Relaxed structures: I4/mcm Hf2Ge(112) on Pm-3m HoHg(111)

1 cell of Hf2Ge(112) on 2 of HoHg(111), with [11-1] along [10-1]; the film is strained by −3.1% and −3.6% in the plane and +2.2% along its normal. The learned potential PET-MAD placed the film on the substrate, for up to three pairs of terminations. DFT then relaxed up to 6 Å on each side of the interface, with the rest of the substrate held and the rest of the film rigid, and the same atoms of each slab alone.

The interface (12 Ge, 24 Hf, 12 Hg and 12 Ho atoms), relaxed in r2SCAN+rVV10:
60
Lattice="5.176 0 0 0 8.9651 0 0 0 40.32" pbc="T T F"
Hg 5.172 2.989 7.063
Hg 2.584 7.471 7.063
Ho 2.587 1.492 7.961
Ho 5.175 5.974 7.961
Hg 2.584 4.481 8.92
Hg 5.172 8.964 8.92
Ho 5.173 2.985 10.096
Ho 2.585 7.468 10.096
Hg 2.585 1.497 11.159
Hg 5.173 5.979 11.159
Ho 0 0 12.235
Ho 2.588 4.483 12.235
Hg 0 2.988 13.292
Hg 2.588 7.471 13.292
Ho 0.01 5.999 14.273
Ho 2.588 1.447 14.47
Hg 2.613 4.586 15.227
Hg 0.001 8.89 15.392
Ho 0.013 2.937 16.409
Ho 2.546 7.503 16.737
Hg 5.029 5.878 17.272
Hg 2.962 1.392 17.657
Ho 2.325 4.438 18.265
Ho 0.338 0.083 18.905
Ge 1.881 6.808 19.844
Ge 1.78 2.284 19.987
Hf 4.452 3.106 20.115
Hf 4.491 5.978 20.137
Hf 3.207 0.068 20.846
Hf 1.768 4.559 21.556
Hf 0.552 7.622 22.33
Hf 0.526 1.467 22.363
Ge 3.107 2.328 22.391
Ge 3.124 6.778 22.373
Hf 4.54 4.551 23.098
Hf 3.006 0.066 23.944
Ge 4.395 2.296 24.704
Hf 1.81 3.148 24.71
Hf 1.817 5.956 24.707
Ge 4.404 6.804 24.689
Hf 0.629 0.068 25.453
Hf 4.28 4.551 26.293
Hf 3.084 1.472 27.047
Ge 0.495 2.322 27.039
Ge 0.493 6.779 27.043
Hf 3.08 7.63 27.037
Hf 1.887 4.551 27.751
Hf 0.35 0.069 28.622
Ge 1.768 2.27 29.342
Ge 1.769 6.833 29.337
Hf 4.342 3.144 29.412
Hf 4.343 5.959 29.418
Hf 3.147 0.069 30.208
Hf 1.681 4.555 30.828
Hf 0.416 1.496 31.66
Hf 0.416 7.606 31.653
Ge 3.008 2.39 31.952
Ge 3.01 6.713 31.966
Hf 4.467 4.548 32.29
Hf 3.053 0.075 33.171

The strained slab of I4/mcm Hf2Ge(112) alone (12 Ge and 24 Hf atoms), relaxed in r2SCAN+rVV10:
36
Lattice="5.176 0 0 0 8.9651 0 0 0 26.88" pbc="T T F"
Ge 1.904 2.221 6.814
Ge 1.904 6.864 6.813
Hf 4.505 3.08 7.035
Hf 4.505 6.006 7.035
Hf 3.341 0.06 7.711
Hf 1.772 4.543 8.369
Ge 3.106 2.318 9.239
Ge 3.106 6.769 9.24
Hf 0.547 1.473 9.285
Hf 0.546 7.614 9.283
Hf 4.539 4.543 9.944
Hf 3.026 0.061 10.821
Ge 4.408 2.301 11.587
Hf 1.826 3.144 11.587
Hf 1.826 5.942 11.588
Ge 4.409 6.786 11.585
Hf 0.635 0.061 12.336
Hf 4.287 4.544 13.176
Hf 3.09 1.465 13.931
Ge 0.501 2.315 13.923
Ge 0.499 6.772 13.927
Hf 3.086 7.622 13.92
Hf 1.894 4.544 14.635
Hf 0.356 0.062 15.506
Ge 1.774 2.263 16.225
Ge 1.776 6.826 16.22
Hf 4.348 3.137 16.296
Hf 4.349 5.952 16.302
Hf 3.154 0.061 17.092
Hf 1.687 4.548 17.712
Hf 0.422 1.489 18.544
Hf 0.423 7.599 18.537
Ge 3.014 2.384 18.836
Ge 3.016 6.706 18.849
Hf 4.473 4.541 19.173
Hf 3.059 0.068 20.054

The interface (12 Ge, 24 Hf, 12 Hg and 12 Ho atoms), relaxed in r2SCAN+rVV10:
60
Lattice="5.176 0 0 0 8.9651 0 0 0 40.32" pbc="T T F"
Hg 5.172 2.989 7.264
Hg 2.584 7.471 7.264
Ho 2.587 1.492 8.162
Ho 5.175 5.974 8.162
Hg 2.584 4.481 9.121
Hg 5.172 8.964 9.121
Ho 5.173 2.985 10.297
Ho 2.585 7.468 10.297
Hg 2.585 1.497 11.36
Hg 5.173 5.979 11.36
Ho 0 0 12.436
Ho 2.588 4.483 12.436
Hg 0 2.988 13.492
Hg 2.588 7.471 13.492
Ho 2.572 1.503 14.577
Ho 0.018 5.955 14.604
Hg 5.129 0.045 15.548
Hg 2.646 4.45 15.493
Ho 2.598 7.474 16.602
Ho 5.16 2.929 16.735
Hg 4.855 5.934 17.739
Hg 2.877 1.329 17.785
Ho 2.199 4.373 18.558
Ho 0.381 8.781 18.75
Hf 4.628 4.284 20.244
Ge 0.863 2.106 20.479
Ge 0.851 6.521 20.515
Hf 3.409 7.292 20.713
Hf 3.427 1.324 20.768
Hf 2.197 4.32 21.654
Hf 0.733 8.804 22.155
Ge 2.102 2.031 23.093
Hf 4.706 2.899 23.081
Hf 4.707 5.743 23.071
Ge 2.106 6.614 23.078
Hf 3.532 8.803 23.779
Hf 1.992 4.322 24.699
Hf 0.802 1.241 25.416
Ge 3.389 2.091 25.408
Ge 3.386 6.548 25.413
Hf 0.798 7.399 25.406
Hf 4.777 4.319 26.16
Hf 3.252 8.803 27
Hf 2.052 2.916 27.744
Ge 4.643 6.574 27.746
Ge 4.64 2.066 27.75
Hf 2.056 5.723 27.755
Hf 0.855 8.803 28.449
Hf 4.503 4.321 29.376
Ge 0.759 2.115 30.045
Hf 3.325 1.243 30.101
Ge 0.759 6.525 30.05
Hf 3.326 7.397 30.097
Hf 2.103 4.318 31.014
Hf 0.596 8.806 31.556
Hf 4.557 2.801 32.334
Hf 4.555 5.83 32.336
Ge 1.988 2.101 32.638
Ge 1.983 6.539 32.625
Hf 3.286 8.803 32.961

The strained slab of I4/mcm Hf2Ge(112) alone (12 Ge and 24 Hf atoms), relaxed in r2SCAN+rVV10:
36
Lattice="5.176 0 0 0 8.9651 0 0 0 25.92" pbc="T T F"
Hf 4.615 4.314 6.649
Ge 0.787 2.035 6.805
Ge 0.787 6.592 6.803
Hf 3.379 1.34 7.226
Hf 3.379 7.287 7.224
Hf 2.116 4.314 7.93
Hf 0.745 8.796 8.509
Hf 4.681 2.905 9.431
Hf 4.681 5.724 9.432
Ge 2.075 2.049 9.501
Ge 2.075 6.579 9.499
Hf 3.523 8.797 10.147
Hf 1.98 4.315 11.084
Hf 0.788 1.236 11.799
Ge 3.376 2.087 11.791
Ge 3.373 6.543 11.795
Hf 0.784 7.394 11.788
Hf 4.763 4.315 12.542
Hf 3.239 8.798 13.382
Ge 4.627 2.061 14.133
Hf 2.038 2.912 14.126
Hf 2.042 5.719 14.137
Ge 4.629 6.569 14.129
Hf 0.842 8.799 14.832
Hf 4.49 4.316 15.759
Ge 0.745 2.111 16.428
Ge 0.745 6.521 16.433
Hf 3.312 1.238 16.483
Hf 3.312 7.392 16.479
Hf 2.09 4.314 17.397
Hf 0.583 8.802 17.939
Hf 4.543 2.796 18.717
Hf 4.542 5.825 18.718
Ge 1.974 2.096 19.02
Ge 1.97 6.535 19.007
Hf 3.272 8.799 19.344

The interface (12 Ge, 24 Hf, 12 Hg and 12 Ho atoms), relaxed in r2SCAN+rVV10:
60
Lattice="5.176 0 0 0 8.9651 0 0 0 40.32" pbc="T T F"
Ho 2.581 4.477 7.299
Ho 5.169 8.959 7.299
Hg 5.171 2.984 8.027
Hg 2.583 7.466 8.027
Ho 2.583 1.486 9.326
Ho 5.171 5.968 9.326
Hg 2.583 4.481 10.389
Hg 5.171 8.963 10.389
Ho 5.175 2.985 11.546
Ho 2.587 7.467 11.546
Hg 2.588 1.494 12.609
Hg 0 5.977 12.609
Ho 0 0 13.665
Ho 2.588 4.483 13.665
Hg 2.537 7.433 14.722
Hg 0.037 3.023 14.864
Ho 2.64 1.497 15.688
Ho 5.154 5.976 15.837
Hg 0.079 0.062 16.696
Hg 2.527 4.404 16.825
Ho 2.645 7.344 17.901
Ho 5.035 3.175 18.289
Hg 2.255 1.306 18.592
Hg 0.318 5.997 19.029
Hf 4.743 0.185 19.599
Hf 2.745 4.727 20.426
Ge 4.163 2.496 21.011
Ge 4.068 6.995 21.067
Hf 1.595 1.72 21.333
Hf 1.583 7.81 21.31
Hf 0.356 4.746 21.984
Hf 4.088 0.271 22.752
Hf 2.87 3.348 23.499
Hf 2.86 6.147 23.497
Ge 0.263 2.505 23.561
Ge 0.263 7.002 23.564
Hf 1.681 0.27 24.282
Hf 0.152 4.749 25.13
Hf 4.141 1.672 25.879
Ge 1.552 2.523 25.87
Ge 1.549 6.979 25.875
Hf 4.136 7.83 25.868
Hf 2.939 4.751 26.622
Hf 1.415 0.269 27.462
Ge 2.811 2.504 28.201
Hf 0.22 3.354 28.19
Hf 0.223 6.144 28.196
Ge 2.813 6.999 28.196
Hf 4.203 0.27 28.956
Hf 2.673 4.753 29.827
Hf 1.494 1.672 30.508
Ge 4.098 2.541 30.53
Ge 4.099 6.962 30.531
Hf 1.493 7.827 30.502
Hf 0.268 4.752 31.447
Hf 3.96 0.272 32.074
Hf 2.663 3.275 32.758
Hf 2.668 6.218 32.754
Ge 0.099 2.456 32.969
Ge 0.105 7.051 32.96

The strained slab of I4/mcm Hf2Ge(112) alone (12 Ge and 24 Hf atoms), relaxed in r2SCAN+rVV10:
36
Lattice="5.176 0 0 0 8.9651 0 0 0 26.88" pbc="T T F"
Hf 4.263 0.266 6.832
Hf 2.685 4.749 7.759
Ge 4.162 2.606 7.955
Ge 4.163 6.892 7.957
Hf 1.589 1.672 8.346
Hf 1.589 7.825 8.346
Hf 0.286 4.748 9.168
Hf 4.071 0.266 9.775
Ge 0.269 2.47 10.648
Hf 2.872 3.339 10.559
Hf 2.872 6.159 10.561
Ge 0.27 7.028 10.646
Hf 1.694 0.266 11.353
Hf 0.161 4.75 12.233
Hf 4.145 1.671 12.962
Ge 1.557 2.522 12.954
Ge 1.554 6.978 12.958
Hf 4.141 7.829 12.951
Hf 2.944 4.75 13.705
Hf 1.42 0.267 14.545
Ge 2.816 2.503 15.284
Hf 0.225 3.353 15.273
Hf 0.228 6.143 15.279
Ge 2.818 6.997 15.28
Hf 4.207 0.268 16.04
Hf 2.678 4.751 16.91
Hf 1.498 1.671 17.591
Ge 4.103 2.539 17.613
Ge 4.104 6.961 17.615
Hf 1.498 7.826 17.585
Hf 0.273 4.75 18.53
Hf 3.965 0.27 19.158
Hf 2.668 3.274 19.841
Hf 2.673 6.217 19.837
Ge 0.11 7.05 20.043
Ge 0.104 2.455 20.052
